Relaxed surfaces of LiNaZr4N6 (P3112)

Miller indices refer to the conventional cell with roughly a = 5.6 Å, c = 15.9 Å. A slab's termination, or an adsorbate's site, needn't be the most stable one. Unless it was free, the lattice is the bulk crystal's, which may come from another functional.

A (2-1-14) slab (15 Li, 90 N, 15 Na and 60 Zr atoms), relaxed in r2SCAN:
180
Lattice="9.759 0 0 0 19.4224 0 0 0 24.4434" pbc="T T F"
Na 5.898 3.756 7.331
Na 2.65 10.267 7.322
Na 5.898 16.7 7.285
N 0.957 2.065 7.541
N 7.76 14.987 7.54
N 7.726 2.036 7.557
N 4.471 8.519 7.587
N 7.469 8.533 7.558
N 0.987 15.033 7.557
Zr 2.717 0.552 7.68
Zr 6.001 0.58 7.691
Zr 9.256 3.622 7.741
N 0.963 5.385 7.723
N 7.671 5.453 7.743
Zr 9.233 7.007 7.727
Zr 2.821 7.075 7.702
N 4.523 11.86 7.701
N 1.116 12.113 7.748
Zr 9.176 13.399 7.747
Zr 5.951 13.483 7.712
Zr 2.602 13.617 7.687
Li 2.623 16.716 7.746
N 7.673 18.406 7.737
N 4.329 18.553 7.676
Zr 9.222 0.515 7.798
N 4.316 1.98 7.794
Li 2.606 3.704 7.764
N 4.324 5.613 7.773
Zr 6.008 6.984 7.78
N 1.069 8.43 7.797
Zr 5.963 10.097 7.765
Li 9.082 10.107 7.816
N 7.548 11.89 7.769
N 4.353 14.888 7.77
Zr 9.212 16.525 7.765
N 1.023 18.381 7.761
N 5.919 0.45 9.741
N 2.792 0.41 9.759
N 9.227 3.856 9.841
N 2.661 6.922 9.764
N 9.355 6.916 9.811
N 2.806 13.393 9.765
N 5.887 13.409 9.78
N 9.188 16.762 9.845
Zr 4.345 18.276 9.767
Li 7.548 2.081 9.887
Zr 4.364 2.167 9.874
Zr 1.099 5.336 9.909
Zr 7.55 5.257 9.907
Zr 4.31 5.358 9.864
N 5.992 6.796 9.929
Zr 1.09 8.626 9.868
Li 4.331 8.59 9.944
N 5.944 10.336 9.858
Zr 1.105 11.837 9.864
Zr 4.287 11.78 9.87
Zr 7.603 11.823 9.934
N 9.173 13.281 9.898
Li 7.597 15.04 9.889
Zr 4.372 15.072 9.896
Zr 7.533 18.235 9.887
Zr 1.158 18.26 9.898
N 9.194 0.349 9.956
Na 1.115 2.094 9.957
N 2.832 3.801 10.035
Na 7.619 8.553 9.987
N 9.33 10.244 10.035
Na 1.084 15.04 9.995
N 5.881 16.75 10.042
N 2.805 16.771 10.016
N 5.886 3.74 10.059
N 2.631 10.288 10.053
Zr 9.234 0.491 12.141
N 7.527 5.252 12.061
N 7.704 11.748 12.099
N 0.99 11.808 12.124
N 4.313 15.197 12.133
N 0.972 18.235 12.063
N 7.7 18.201 12.074
Li 2.73 0.459 12.22
Na 5.947 0.473 12.213
N 4.33 2.266 12.246
Zr 2.693 3.678 12.229
Zr 5.948 3.716 12.229
Zr 9.213 3.729 12.231
N 1.078 5.152 12.18
N 4.492 5.314 12.182
Na 2.71 6.955 12.222
Zr 5.917 6.955 12.222
Li 9.217 6.955 12.222
Zr 2.693 10.232 12.214
Zr 5.948 10.194 12.215
Zr 9.213 10.181 12.212
N 4.33 11.644 12.197
Na 5.947 13.437 12.23
Li 2.73 13.451 12.224
Zr 2.756 16.666 12.222
Zr 5.952 16.666 12.222
Zr 9.2 16.666 12.222
N 0.99 2.102 12.319
N 7.704 2.162 12.345
N 4.492 8.596 12.261
N 1.078 8.758 12.263
Zr 9.234 13.42 12.302
N 4.313 18.135 12.31
N 7.527 8.658 12.382
N 0.972 15.098 12.381
N 7.7 15.131 12.37
N 2.631 3.623 14.39
N 9.33 3.666 14.408
N 2.832 10.109 14.409
N 5.886 10.17 14.384
N 2.805 16.561 14.427
N 5.881 16.582 14.401
Na 1.084 18.292 14.448
N 9.173 0.629 14.545
Zr 7.603 2.087 14.51
Li 4.331 5.32 14.5
Na 7.619 5.357 14.456
N 5.992 7.114 14.514
Zr 1.099 8.574 14.534
Zr 7.55 8.653 14.536
Na 1.115 11.816 14.486
N 9.194 13.561 14.487
Zr 1.158 15.072 14.546
Zr 4.372 18.26 14.547
Zr 1.105 2.073 14.579
Zr 4.287 2.13 14.573
N 5.944 3.574 14.585
Zr 1.09 5.284 14.576
N 9.355 6.994 14.632
Zr 4.31 8.552 14.579
N 9.227 10.054 14.602
Zr 4.364 11.743 14.569
Li 7.548 11.829 14.557
Zr 7.533 15.098 14.556
N 9.188 16.571 14.598
Li 7.597 18.293 14.555
N 2.806 0.517 14.678
N 5.887 0.501 14.663
N 2.661 6.988 14.679
N 2.792 13.5 14.684
N 5.919 13.46 14.703
Zr 4.345 15.057 14.676
Li 9.082 3.803 16.628
N 1.069 5.48 16.647
N 4.316 11.931 16.65
Zr 9.222 13.395 16.646
Zr 5.951 0.427 16.731
Zr 9.176 0.511 16.696
N 1.116 1.797 16.696
N 4.523 2.05 16.742
N 7.548 2.02 16.674
Zr 5.963 3.813 16.678
Zr 2.821 6.835 16.741
Zr 6.008 6.926 16.664
Zr 9.233 6.903 16.717
N 4.324 8.297 16.671
N 0.963 8.525 16.72
N 7.671 8.457 16.7
Li 2.606 10.206 16.679
Zr 9.256 10.288 16.702
N 7.673 14.927 16.707
N 1.023 14.952 16.683
Li 2.623 16.617 16.698
Zr 9.212 16.807 16.679
N 4.353 18.445 16.673
Zr 2.602 0.293 16.756
Zr 6.001 13.33 16.753
Zr 2.717 13.358 16.764
N 4.329 14.78 16.768
N 4.471 5.391 16.857
N 7.469 5.377 16.886
N 0.957 11.845 16.903
N 7.726 11.874 16.886
N 0.987 18.3 16.887
N 7.76 18.345 16.903
Na 2.65 3.643 17.122
Na 5.898 10.154 17.112
Na 5.898 16.633 17.159

A (2-1-13) slab (15 Li, 90 N, 15 Na and 60 Zr atoms), relaxed in r2SCAN with the first 65 atoms held:
180
Lattice="9.759 0 0 4.8795 17.9352 0 0 0 27.5872" pbc="T T F"
N 4.323 9.966 11.619
Zr 2.714 8.532 11.793
Zr 5.968 8.533 11.792
Zr 9.198 8.514 11.827
N 10.83 7.094 11.955
N 4.463 6.971 12.075
N 7.507 7.014 12.126
Na 2.705 5.319 12.212
Zr 5.916 5.319 12.212
Li 9.21 5.319 12.212
N 7.507 3.624 12.298
N 4.463 3.668 12.349
N 1.071 3.545 12.47
Zr 2.714 2.106 12.632
Zr 5.968 2.105 12.633
Zr 9.198 2.124 12.598
N 4.323 0.672 12.806
N 0.987 0.527 12.947
N 7.704 0.59 12.937
Li 7.594 16.836 13.035
Na 10.846 16.836 13.036
Zr 14.12 16.853 13.004
N 12.567 15.127 13.149
N 5.863 15.152 13.124
N 9.189 15.102 13.327
Zr 4.331 13.623 13.455
Zr 7.582 13.623 13.455
Zr 10.881 13.623 13.455
N 9.189 12.144 13.583
N 5.863 12.094 13.786
N 12.567 12.119 13.761
Zr 4.361 10.393 13.905
Li 7.594 10.41 13.874
Na 10.846 10.41 13.874
N 2.825 8.72 13.972
N 5.866 8.784 13.963
N 9.203 8.638 14.104
Zr 4.319 7.187 14.312
Zr 7.594 7.205 14.278
Zr 10.848 7.205 14.277
N 5.951 5.766 14.44
N 9.343 5.643 14.56
N 2.628 5.686 14.611
Li 4.33 3.992 14.697
Na 7.584 3.992 14.697
Zr 10.796 3.992 14.697
N 2.628 2.297 14.783
N 9.343 2.34 14.834
N 5.951 2.217 14.954
Zr 1.089 0.778 15.118
Zr 4.319 0.796 15.083
Zr 7.594 0.778 15.116
N 14.082 17.28 15.291
N 10.746 17.134 15.431
N 7.704 17.198 15.422
Na 5.967 15.508 15.521
Zr 9.241 15.525 15.489
Li 12.473 15.509 15.52
N 7.688 13.799 15.633
N 10.743 13.825 15.609
N 4.309 13.775 15.811
Zr 6.001 12.295 15.939
Zr 9.21 12.295 15.939
Zr 12.462 12.295 15.939
N 4.309 10.816 16.068
N 10.797 6.03 7.514
Na 5.894 1.684 7.687
Zr 2.587 4.501 7.665
Zr 9.297 4.553 7.735
N 4.114 3.256 7.949
N 7.894 3.033 7.985
N 1.023 3.128 7.984
Li 2.726 1.527 8.233
N 5.863 17.716 8.209
Zr 9.2 1.384 8.312
N 12.617 17.735 8.277
Zr 7.598 16.335 8.539
N 9.2 17.756 8.452
Na 10.767 13.066 8.561
Zr 10.862 16.38 8.552
N 9.228 14.924 8.732
Zr 14.116 16.268 8.651
N 5.893 14.687 8.844
N 12.57 14.73 8.82
Li 7.489 13.051 9.039
N 5.847 11.38 9.054
N 12.612 11.37 9.066
Zr 4.338 12.941 9.083
N 9.202 11.327 9.295
Zr 10.832 6.773 9.449
Zr 4.339 9.848 9.44
Zr 7.54 9.958 9.399
Zr 10.865 10.016 9.414
Na 7.497 6.692 9.597
N 2.64 8.369 9.62
N 9.347 8.376 9.576
N 5.967 8.505 9.637
N 2.619 4.944 9.704
N 9.291 4.953 9.741
Li 4.464 6.708 9.945
Zr 4.357 3.537 9.955
Zr 7.495 3.465 10.059
N 5.974 4.924 10.134
Zr 1.111 3.446 10.235
N 9.252 1.957 10.354
Li 7.508 0.193 10.539
Zr 4.377 0.357 10.476
N 2.798 1.936 10.47
N 5.888 1.859 10.452
Na 1.133 0.206 10.606
N 7.65 16.435 10.621
N 10.806 16.495 10.604
Zr 9.226 14.944 10.844
N 14.086 16.401 10.836
Zr 12.417 14.904 10.943
Zr 6.039 14.929 10.953
N 4.306 13.415 11.125
N 7.689 13.439 11.284
N 10.757 13.433 11.309
Na 5.974 11.729 11.439
Li 12.459 11.743 11.374
Zr 9.232 11.785 11.376
N 7.692 10.073 11.476
N 10.789 10.125 11.48
Na 5.994 9.082 16.309
N 7.645 10.785 16.279
N 10.81 10.752 16.309
N 10.768 7.472 16.449
Zr 9.235 9.015 16.377
Li 2.638 9.13 16.365
N 7.712 7.414 16.466
N 4.35 7.354 16.641
Zr 5.968 5.831 16.742
Zr 9.18 5.891 16.814
Zr 2.657 5.967 16.759
N 10.861 4.477 16.975
Na 2.747 2.717 17.086
Li 9.206 2.719 17.107
N 4.462 4.337 17.086
N 7.541 4.356 17.138
N 7.482 0.932 17.337
Zr 5.966 2.523 17.291
N 4.47 0.945 17.401
N 1.062 0.982 17.384
Zr 10.905 17.18 17.475
N 9.226 15.93 17.637
Zr 7.739 17.378 17.656
Zr 14.025 17.402 17.655
Zr 4.267 14.14 17.847
Li 7.662 14.052 17.842
N 12.601 15.857 17.783
N 5.859 12.559 18.081
N 12.606 12.562 18.109
N 9.188 12.343 18.178
Na 10.751 14.162 18.246
N 5.875 15.867 18.224
Zr 4.339 10.879 18.276
Zr 7.611 10.93 18.347
Zr 10.823 10.901 18.347
N 9.195 9.523 18.447
Zr 4.389 7.804 18.692
Li 7.519 7.77 18.675
N 2.826 9.514 18.695
N 5.834 9.468 18.706
N 9.177 5.974 18.946
N 2.815 6.139 18.938
N 5.843 6.16 18.928
Zr 4.338 4.512 19.148
Zr 10.86 4.655 19.131
Na 10.786 7.848 19.112
Zr 7.673 4.517 19.187
N 5.941 3.105 19.334
Zr 1.075 1.603 19.37
Li 3.987 1.589 19.484
N 2.606 3.154 19.494
N 9.336 3.16 19.498
N 7.4 17.886 19.78
N 14.346 17.873 19.824
Na 7.663 1.451 19.958
Zr 5.995 16.56 20.122
